Relaxed surfaces of SmCuGe (P63/mmc)

Miller indices refer to the conventional cell with roughly a = 4.2 Å, c = 7.5 Å. A slab's termination, or an adsorbate's site, needn't be the most stable one. Unless it was free, the lattice is the bulk crystal's, which may come from another functional.

A (10-12) slab (10 Cu, 10 Ge and 10 Sm atoms), relaxed in r2SCAN with the first 6 atoms held:
30
Lattice="4.2275 0 0 0 10.6703 0 0 0 26.9999" pbc="T T F"
Ge 0 0.884 13.056
Cu 2.114 6.219 13.056
Sm 2.114 3.133 13.5
Sm 0 8.468 13.5
Cu 2.114 0.047 13.944
Ge 0 5.382 13.944
Cu 2.114 0.444 7.913
Ge 0 5.972 7.925
Sm 2.114 7.999 8.119
Sm 0 2.82 8.301
Cu 2.114 4.995 8.581
Ge 0 10.431 8.58
Cu 0 8.538 10.193
Ge 2.114 3.332 10.388
Sm 2.114 0.209 10.853
Sm 0 5.586 10.898
Cu 0 2.443 11.222
Ge 2.114 7.899 11.282
Ge 2.114 9.037 15.718
Cu 0 3.823 15.778
Sm 0 0.681 16.102
Sm 2.114 6.058 16.147
Ge 2.114 2.934 16.612
Cu 0 8.399 16.807
Cu 2.114 1.271 18.419
Ge 0 6.505 18.42
Sm 0 3.446 18.698
Sm 2.114 8.938 18.881
Ge 0 0.294 19.075
Cu 2.114 5.823 19.087

A (20-23) slab (14 Cu, 14 Ge and 14 Sm atoms), relaxed in r2SCAN with the first 15 atoms held:
42
Lattice="4.2275 0 0 2.1138 19.0156 0 0 0 26.1694" pbc="T T F"
Ge 4.228 12.497 11.466
Sm 2.114 14.786 11.59
Ge 4.228 17.075 11.715
Cu 2.114 7.215 12.213
Sm 4.228 9.504 12.338
Cu 2.114 11.792 12.462
Ge 4.228 1.932 12.96
Sm 2.114 4.221 13.085
Ge 4.228 6.51 13.209
Cu 4.228 15.665 13.707
Sm 2.114 17.954 13.832
Cu 2.114 1.227 13.956
Ge 2.114 10.383 14.454
Sm 4.228 12.672 14.579
Ge 2.114 14.96 14.704
Cu 2.114 0.757 7.959
Sm 4.228 2.882 8.145
Ge 2.114 14.657 8.591
Sm 4.228 16.703 8.562
Ge 4.228 0.038 8.669
Cu 4.228 13.82 9.403
Cu 4.228 9.339 9.46
Sm 2.114 11.644 9.472
Ge 2.114 4.063 9.851
Ge 2.114 8.594 10.119
Sm 4.228 6.335 10.195
Cu 2.114 17.598 10.603
Sm 2.114 0.968 10.895
Cu 4.228 3.353 11.002
Cu 4.228 5.148 15.262
Sm 2.114 7.374 15.344
Cu 4.228 9.799 15.527
Ge 4.228 18.819 15.981
Sm 4.228 2.227 16.069
Ge 2.114 4.254 16.05
Sm 4.228 15.823 16.697
Cu 2.114 18.195 16.718
Cu 2.114 13.629 16.759
Ge 4.228 8.352 17.438
Sm 2.114 10.697 17.602
Ge 4.228 12.802 17.571
Cu 2.114 7.788 18.251

A (21-31) slab (32 Cu, 32 Ge and 32 Sm atoms), relaxed in r2SCAN:
96
Lattice="10.6703 0 0 4.404 16.5281 0 0 0 26.3584" pbc="T T F"
Sm 7.08 13.909 8.044
Cu 6.967 5.232 8.054
Cu 4.013 13.267 8.144
Ge 5.577 3.323 8.221
Ge 12.903 11.727 8.307
Ge 10.555 2.324 8.53
Sm 2.552 3.358 8.47
Ge 6.984 11.093 8.501
Sm 10.023 11.407 8.623
Cu 8.501 1.245 9.073
Cu 1.695 0.538 9.17
Sm 5.244 0.598 9.227
Cu 6.019 8.964 9.223
Sm 12.936 8.877 9.255
Cu 9.767 8.275 9.442
Ge 7.809 6.966 9.466
Ge 4.961 14.931 9.625
Ge 1.938 5.885 9.833
Ge 9.468 14.112 9.776
Sm 12.559 14.395 9.834
Sm 4.99 6.112 9.881
Sm 7.859 3.7 10.31
Cu 10.973 4.079 10.282
Sm 4.761 11.787 10.436
Cu 7.776 12.406 10.433
Cu 4.755 3.25 10.571
Cu 12.346 11.508 10.662
Ge 3.064 1.526 10.973
Ge 10.717 9.787 11.07
Ge 7.479 0.631 11.206
Sm 10.513 1.084 11.238
Ge 4.477 8.88 11.234
Sm 7.672 9.417 11.309
Cu 2.804 7.169 11.737
Cu 10.243 15.443 11.673
Sm 10.38 6.729 11.8
Sm 7.192 15.078 11.781
Cu 7.308 6.359 11.88
Cu 4.148 14.584 11.874
Ge 5.647 4.591 12.396
Ge 13.153 12.918 12.42
Sm 2.464 4.206 12.47
Sm 10.058 12.469 12.521
Ge 10.037 3.83 12.563
Ge 6.971 12.076 12.666
Cu 8.26 2.172 12.981
Sm 5.265 1.611 13.146
Cu 5.354 10.276 13.097
Sm 12.942 9.897 13.212
Cu 2.183 1.232 13.261
Cu 9.948 9.336 13.377
Ge 4.97 15.96 13.693
Ge 8.17 7.678 13.795
Sm 12.554 15.567 13.837
Sm 5.073 7.302 13.889
Ge 9.458 15.118 13.939
Ge 1.891 6.917 13.962
Cu 10.9 5.149 14.478
Cu 7.793 13.452 14.484
Cu 4.734 4.339 14.621
Sm 7.828 4.779 14.558
Sm 4.749 12.958 14.577
Cu 12.368 12.593 14.685
Sm 10.536 2.091 15.049
Ge 3.06 2.628 15.124
Sm 7.694 10.424 15.121
Ge 10.729 10.877 15.153
Ge 7.49 1.721 15.288
Ge 4.474 9.982 15.385
Cu 5.862 0 15.697
Cu 2.783 8.258 15.788
Cu 4.165 15.63 15.926
Sm 7.18 16.249 15.922
Sm 10.348 7.808 16.048
Cu 7.235 7.429 16.076
Sm 2.547 5.396 16.477
Ge 5.599 5.622 16.525
Sm 10.053 13.641 16.524
Ge 13.144 13.924 16.583
Ge 6.98 13.105 16.734
Cu 8.44 3.233 16.916
Ge 10.398 4.541 16.893
Cu 1.518 2.544 17.135
Sm 5.271 2.631 17.103
Sm 12.964 10.91 17.132
Cu 5.842 10.97 17.188
Cu 9.706 10.263 17.286
Sm 8.184 0.101 17.735
Ge 7.653 9.184 17.828
Ge 0.553 0.415 17.858
Sm 4.986 8.15 17.888
Ge 12.63 8.185 18.137
Ge 9.709 16.309 18.051
Cu 7.928 14.769 18.214
Cu 11.241 6.276 18.304
Sm 4.861 14.127 18.315

A (21-35) slab (20 Cu, 20 Ge and 20 Sm atoms), relaxed in r2SCAN with the first 22 atoms held:
60
Lattice="10.6703 0 0 2.5124 10.8991 0 0 0 25.7033" pbc="T T F"
Ge 5.909 3.557 10.915
Cu 5.072 1.291 11.259
Sm 2.823 3.449 11.345
Cu 11.244 5.607 11.431
Ge 10.407 3.34 11.776
Sm 8.158 5.498 11.862
Ge 5.909 7.657 11.948
Cu 5.072 5.39 12.292
Sm 2.823 7.548 12.378
Cu 11.244 9.706 12.464
Ge 10.407 7.44 12.809
Sm 8.158 9.598 12.895
Ge 3.397 0.857 12.981
Cu 5.072 9.489 13.325
Sm 0.31 0.748 13.411
Cu 8.732 2.906 13.497
Ge 7.894 0.64 13.842
Sm 5.646 2.798 13.928
Ge 3.397 4.956 14.014
Cu 2.559 2.69 14.358
Sm 10.981 4.848 14.444
Cu 8.732 7.006 14.53
Sm 10.653 0.207 7.868
Ge 8.547 2.152 7.889
Sm 5.326 1.933 8.425
Cu 7.632 0.053 8.478
Ge 2.312 1.826 8.612
Cu 2.941 4.1 8.557
Sm 10.549 4.151 8.772
Ge 8.453 6.191 8.952
Cu 7.498 3.98 9.097
Sm 5.328 6.153 9.39
Cu 2.986 8.342 9.383
Ge 2.265 6.102 9.62
Sm 10.518 8.122 9.791
Ge 8.352 10.282 9.883
Cu 7.509 8.061 10.166
Cu 0.508 1.572 10.33
Sm 5.296 10.276 10.363
Ge 12.841 10.162 10.657
Sm 8.15 1.439 10.924
Ge 7.897 4.735 14.849
Sm 5.646 6.881 14.887
Ge 3.359 8.987 15.004
Sm 11.053 8.856 15.461
Cu 6.314 0.21 15.622
Cu 2.677 6.717 15.614
Ge 7.914 8.918 15.855
Sm 3.271 0.142 16.004
Ge 0.855 2.241 16.132
Cu 0.205 0.004 16.181
Sm 8.466 2.217 16.389
Cu 6.295 4.281 16.621
Ge 5.351 2.065 16.805
Sm 3.268 4.14 17.045
Ge 11.364 6.443 17.058
Cu 10.877 4.182 17.276
Sm 8.459 6.346 17.38
Cu 6.236 8.163 17.385
Ge 5.268 6.086 17.826

A (10-11) slab (20 Cu, 20 Ge and 20 Sm atoms), relaxed in r2SCAN:
60
Lattice="8.455 0 0 2.1138 8.5816 0 0 0 32.0162" pbc="T T F"
Sm 8.628 3.461 8.032
Cu 2.098 1.119 8.325
Cu 6.128 1.986 8.589
Ge 8.34 0.766 9.04
Ge 4.226 0.603 9.103
Ge 6.357 4.566 9.423
Sm 4.273 6.944 9.422
Sm 8.448 7.098 9.398
Ge 2.091 4.877 9.673
Cu 4.257 4.118 10.611
Cu 8.445 4.239 10.823
Sm 2.128 1.967 11.104
Sm 6.381 1.935 11.238
Cu 2.125 8.202 11.228
Cu 6.333 8.193 11.311
Ge 4.221 7.739 12.414
Ge 8.457 7.69 12.396
Sm 6.32 5.441 12.633
Sm 2.145 5.443 12.677
Ge 4.23 3.196 12.963
Ge 8.467 3.197 13.029
Cu 2.131 2.664 14.093
Cu 6.336 2.684 14.131
Sm 4.23 0.369 14.371
Sm 8.456 0.374 14.354
Cu 4.219 6.661 14.607
Cu 8.462 6.651 14.591
Ge 2.106 6.18 15.734
Ge 6.347 6.165 15.696
Sm 4.219 3.898 15.989
Sm 8.463 3.893 16.027
Ge 2.122 1.612 16.282
Ge 6.335 1.626 16.321
Cu 4.221 1.141 17.425
Cu 8.463 1.131 17.41
Sm 8.452 7.423 17.645
Sm 4.226 7.418 17.663
Cu 2.096 5.128 17.923
Cu 6.346 5.108 17.885
Ge 4.215 4.594 18.987
Ge 8.452 4.595 19.053
Sm 2.083 2.348 19.339
Sm 6.363 2.351 19.383
Ge 4.226 0.101 19.62
Ge 8.461 0.052 19.602
Cu 8.463 8.18 20.705
Sm 6.302 5.857 20.778
Cu 4.217 8.171 20.788
Sm 2.1 5.824 20.912
Cu 4.238 3.553 21.193
Cu 8.425 3.673 21.405
Ge 2.137 2.915 22.343
Sm 4.235 0.694 22.618
Sm 8.41 0.848 22.594
Ge 6.325 3.225 22.593
Ge 8.456 7.188 22.913
Ge 4.342 7.026 22.976
Cu 6.555 5.806 23.427
Cu 2.13 6.673 23.691
Sm 4.054 4.331 23.984

A (11-25) slab (36 Cu, 36 Ge and 36 Sm atoms), relaxed in r2SCAN:
108
Lattice="13.6141 0 0 -3.9383 14.1051 0 0 0 26.7203" pbc="T T F"
Sm 2.714 0.698 7.923
Cu 2.963 7.317 8.237
Ge 4.865 2.639 8.318
Ge 2.979 9.655 8.306
Sm 7.775 2.35 8.407
Sm 5.793 9.278 8.463
Cu 5.529 0.379 8.845
Ge 10.915 1.778 8.757
Ge 8.939 8.822 8.777
Cu 8.104 11.014 8.92
Sm -0.435 3.615 9.047
Cu 10.089 3.991 8.953
Sm -2.346 10.591 9.08
Ge 0.033 12.58 9.203
Cu 2.657 3.24 9.25
Cu 0.76 10.232 9.264
Ge 1.983 5.51 9.398
Sm 4.936 5.275 9.585
Sm 3.086 12.144 9.584
Cu 9.378 0.14 9.76
Cu 7.427 7.201 9.825
Ge 8.12 4.905 9.979
Ge 6.155 11.93 9.959
Sm 10.471 6.788 10.201
Sm 8.469 13.792 10.187
Ge 1.267 1.567 10.401
Cu -0.055 6.318 10.431
Cu -2.016 13.331 10.368
Ge -0.631 8.663 10.557
Ge 7.318 0.775 10.915
Cu 6.635 3.161 10.924
Sm 2.349 8.219 10.882
Cu 4.679 10.153 10.922
Sm 4.256 1.296 11.101
Ge 5.533 7.875 11.204
Sm 9.804 2.702 11.526
Cu 12.889 2.316 11.637
Sm 7.872 9.813 11.563
Ge 12.295 4.698 11.731
Cu 10.947 9.399 11.713
Ge -3.248 11.781 11.757
Sm -0.192 11.318 12.119
Sm 1.749 4.289 12.168
Cu 4.166 6.258 12.387
Ge 2.907 10.954 12.428
Cu 2.212 13.307 12.362
Ge 4.888 3.938 12.457
Sm 7.265 5.824 12.761
Sm 5.31 12.839 12.755
Cu 10.313 5.386 12.92
Ge 11.675 0.72 13.007
Ge 9.73 7.789 13.029
Cu 8.379 12.472 13.002
Sm 1.123 0.32 13.369
Sm -0.807 7.371 13.351
Ge 2.256 6.971 13.714
Cu 1.613 9.324 13.719
Ge 0.263 14.006 13.692
Cu 3.618 2.304 13.801
Sm 6.666 1.867 13.959
Sm 4.682 8.957 13.965
Cu 9.765 1.433 14.334
Ge 9.043 3.752 14.264
Ge 7.085 10.842 14.293
Cu 7.781 8.489 14.359
Sm 12.181 3.402 14.553
Sm 10.184 10.477 14.601
Ge 1.636 2.993 14.99
Ge -0.373 10.015 14.963
Cu -0.955 12.397 15.008
Cu 1.042 5.374 15.083
Sm 4.127 4.989 15.194
Sm 2.121 11.982 15.158
Ge 4.46 13.921 15.516
Sm 9.675 6.395 15.619
Cu 7.296 4.529 15.796
Ge 6.612 6.915 15.805
Cu 5.314 11.642 15.798
Sm 7.644 13.577 15.838
Ge -2.991 13.133 16.163
Cu 0.372 1.373 16.289
Ge -0.95 6.123 16.319
Cu -1.605 8.465 16.353
Sm 3.46 0.902 16.519
Sm 1.523 8.003 16.533
Ge 5.811 2.785 16.741
Ge 3.837 9.866 16.761
Cu 6.504 0.489 16.895
Cu 4.553 7.551 16.961
Sm 8.995 2.415 17.135
Sm 6.907 9.652 17.136
Ge 11.948 2.181 17.322
Cu 11.273 4.451 17.47
Ge 9.96 9.216 17.517
Cu 9.233 11.564 17.456
Sm -1.276 11.205 17.64
Sm 0.752 4.076 17.673
Cu 3.841 3.699 17.768
Cu 1.889 10.781 17.801
Cu 8.402 7.312 17.875
Ge 1.053 12.973 17.943
Ge 3.016 5.913 17.963
Sm 6.155 5.34 18.313
Sm 4.2 12.518 18.257
Ge 9.066 5.052 18.402
Ge 7.014 12.141 18.415
Cu 10.968 0.374 18.484
Sm 11.217 6.993 18.797

A (21-32) slab (16 Cu, 16 Ge and 16 Sm atoms), relaxed in r2SCAN:
48
Lattice="8.838 0 0 4.0443 10.4282 0 0 0 25.0182" pbc="T T F"
Ge 7.632 2.194 7.871
Sm 9.762 4.132 8.028
Cu 4.699 7.385 8.029
Ge 3.606 5.306 8.135
Sm 7.349 9.124 8.232
Cu 6.202 0.407 8.364
Cu 1.031 1.257 8.901
Ge 8.091 6.385 8.947
Sm 4.561 2.667 9.167
Sm 10.881 7.732 9.264
Cu 7.139 4.152 9.405
Ge 4.77 9.328 9.455
Ge 9.124 10.127 10.346
Cu 2.674 4.969 10.357
Sm 5.419 6.444 10.598
Ge 1.814 2.752 10.716
Sm 7.762 1.265 10.758
Cu 8.123 7.96 10.811
Ge 6.101 3.667 11.607
Cu 3.738 8.844 11.612
Sm 8.838 5.154 11.817
Sm 6.434 10.361 11.811
Ge 2.671 6.692 12.048
Cu 5.006 1.487 12.057
Cu 9.637 2.26 12.961
Ge 7.178 7.484 12.97
Sm 3.416 3.814 13.207
Sm 9.849 9.021 13.202
Ge 8.542 0.08 13.412
Cu 6.111 5.331 13.406
Cu 10.564 6.215 14.207
Ge 3.991 0.995 14.302
Sm 6.881 2.482 14.261
Sm 4.43 7.732 14.42
Ge 9.563 4.049 14.672
Cu 7.175 9.206 14.662
Ge 5.079 4.847 15.563
Cu 11.548 10.023 15.613
Sm 7.806 6.443 15.754
Sm 1.243 1.081 15.851
Cu 4.774 2.491 16.118
Ge 10.596 7.791 16.071
Cu 8.44 3.34 16.654
Sm 2.5 5.051 16.786
Ge 6.243 8.869 16.883
Cu 5.15 6.79 16.989
Sm 8.925 10.043 16.991
Ge 7.01 1.553 17.147

A (21-31) slab (16 Cu, 16 Ge and 16 Sm atoms), relaxed in r2SCAN with the first 18 atoms held:
48
Lattice="8.838 0 0 3.7827 9.9773 0 0 0 26.2449" pbc="T T F"
Sm 7.827 0.383 11.136
Ge 10.917 7.323 11.249
Cu 3.09 5.148 11.703
Sm 2.397 2.11 11.817
Cu 5.487 9.049 11.93
Ge 6.498 6.875 12.385
Sm 5.805 3.837 12.498
Ge 5.112 0.799 12.612
Cu 9.906 8.602 13.066
Sm 9.213 5.564 13.179
Cu 8.52 2.526 13.293
Ge 0.693 0.351 13.747
Sm 3.783 7.29 13.86
Ge 3.09 4.252 13.974
Cu 4.101 2.078 14.428
Sm 7.191 9.017 14.541
Cu 6.498 5.979 14.655
Ge 7.509 3.805 15.109
Sm 3.29 1.685 7.985
Cu 6.77 8.553 8.148
Ge 7.494 6.294 8.265
Ge 5.859 0.483 8.388
Sm 6.841 3.435 8.532
Cu 10.825 8.523 9.119
Cu 9.551 2.198 9.249
Sm 10.131 5.169 9.219
Ge 5.375 9.917 9.589
Ge 4.057 3.907 9.788
Sm 4.888 6.893 9.8
Cu 5.073 1.706 10.376
Sm 8.229 8.635 10.479
Cu 7.474 5.589 10.599
Ge 8.476 3.422 11.056
Sm 6.839 0.813 15.079
Ge 9.868 7.669 15.361
Cu 2.126 5.521 15.774
Sm 1.379 2.451 15.951
Cu 4.494 9.389 16.058
Sm 4.743 4.193 16.516
Ge 5.442 7.14 16.471
Ge 4.06 1.108 16.696
Sm 8.246 5.946 17.107
Cu 9.489 9.371 17.112
Cu 7.689 2.685 17.259
Ge 8.035 0.411 17.801
Sm 2.963 7.51 17.88
Ge 1.895 4.702 18.082
Cu 3.072 2.642 18.243

A (10-11) slab (10 Cu, 10 Ge and 10 Sm atoms), relaxed in r2SCAN with the first 15 atoms held:
30
Lattice="4.2275 0 0 2.1138 8.5816 0 0 0 31.7402" pbc="T T F"
Ge 4.228 7.733 12.421
Sm 2.114 5.458 12.697
Ge 4.228 3.182 12.973
Cu 2.114 2.661 14.077
Sm 4.228 0.386 14.352
Cu 4.228 6.692 14.628
Ge 2.114 6.171 15.732
Sm 4.228 3.896 16.008
Ge 2.114 1.62 16.284
Cu 4.228 1.1 17.388
Sm 4.228 7.406 17.664
Cu 2.114 5.13 17.94
Ge 4.228 4.609 19.043
Sm 2.114 2.334 19.319
Ge 4.228 0.058 19.595
Sm 4.228 3.333 8.019
Cu 2.114 1.307 8.264
Ge 4.228 0.611 9.094
Ge 2.114 4.787 9.548
Sm 4.228 7.036 9.467
Cu 4.228 4.251 10.781
Sm 2.114 1.965 11.071
Cu 2.114 8.211 11.326
Cu 4.228 8.33 20.791
Sm 2.114 5.849 20.946
Cu 4.228 3.657 21.34
Ge 2.114 2.871 22.239
Sm 4.228 0.852 22.668
Ge 4.228 7.08 22.861
Cu 2.114 6.659 23.763
